Relaxed structures: Tl2TeCl4I2

In Tl2TeCl4I2, a fraction x of the I atoms was replaced by Br. Every composition used one cell of 9 atoms with 2 of these sites, and the atoms and the lattice relaxed.

Tl2TeCl4I2 (I4/m), relaxed in HSE06 (VASP):
{"group": "I4/m", "cell": {"a": 7.553, "c": 11.2}, "sites": [["Cl", "8h", 0.1553, 0.7027, 0], ["I", "4e", 0, 0, 0.2622], ["Te", "2a", 0, 0, 0], ["Tl", "4d", 0, 0.5, 0.25]]}

Tl2TeCl4IBr (I4), relaxed in PBEsol (Quantum ESPRESSO):
{"group": "I4", "cell": {"a": 7.107, "c": 10.906}, "sites": [["Br", "2a", 0, 0, 0.7463], ["Cl", "8c", 0.1814, 0.6908, 0.9996], ["I", "2a", 0, 0, 0.265], ["Te", "2a", 0, 0, 0.9981], ["Tl", "4b", 0, 0.5, 0.246]]}

Tl2TeCl4IBr (I4), relaxed in r2SCAN (VASP):
{"group": "I4", "cell": {"a": 7.261, "c": 11.025}, "sites": [["Br", "2a", 0, 0, 0.7482], ["Cl", "8c", 0.1791, 0.6982, 0.9995], ["I", "2a", 0, 0, 0.2635], ["Te", "2a", 0, 0, 0.9979], ["Tl", "4b", 0, 0.5, 0.2462]]}

Tl2TeCl4Br2 (I4/m), relaxed in PBEsol (Quantum ESPRESSO):
{"group": "I4/m", "cell": {"a": 7.017, "c": 10.717}, "sites": [["Br", "4e", 0, 0, 0.2538], ["Cl", "8h", 0.1922, 0.6923, 0], ["Te", "2a", 0, 0, 0], ["Tl", "4d", 0, 0.5, 0.25]]}

Tl2TeCl4Br2 (I4/m), relaxed in r2SCAN (VASP):
{"group": "I4/m", "cell": {"a": 7.151, "c": 10.81}, "sites": [["Br", "4e", 0, 0, 0.2521], ["Cl", "8h", 0.1927, 0.7007, 0], ["Te", "2a", 0, 0, 0], ["Tl", "4d", 0, 0.5, 0.25]]}
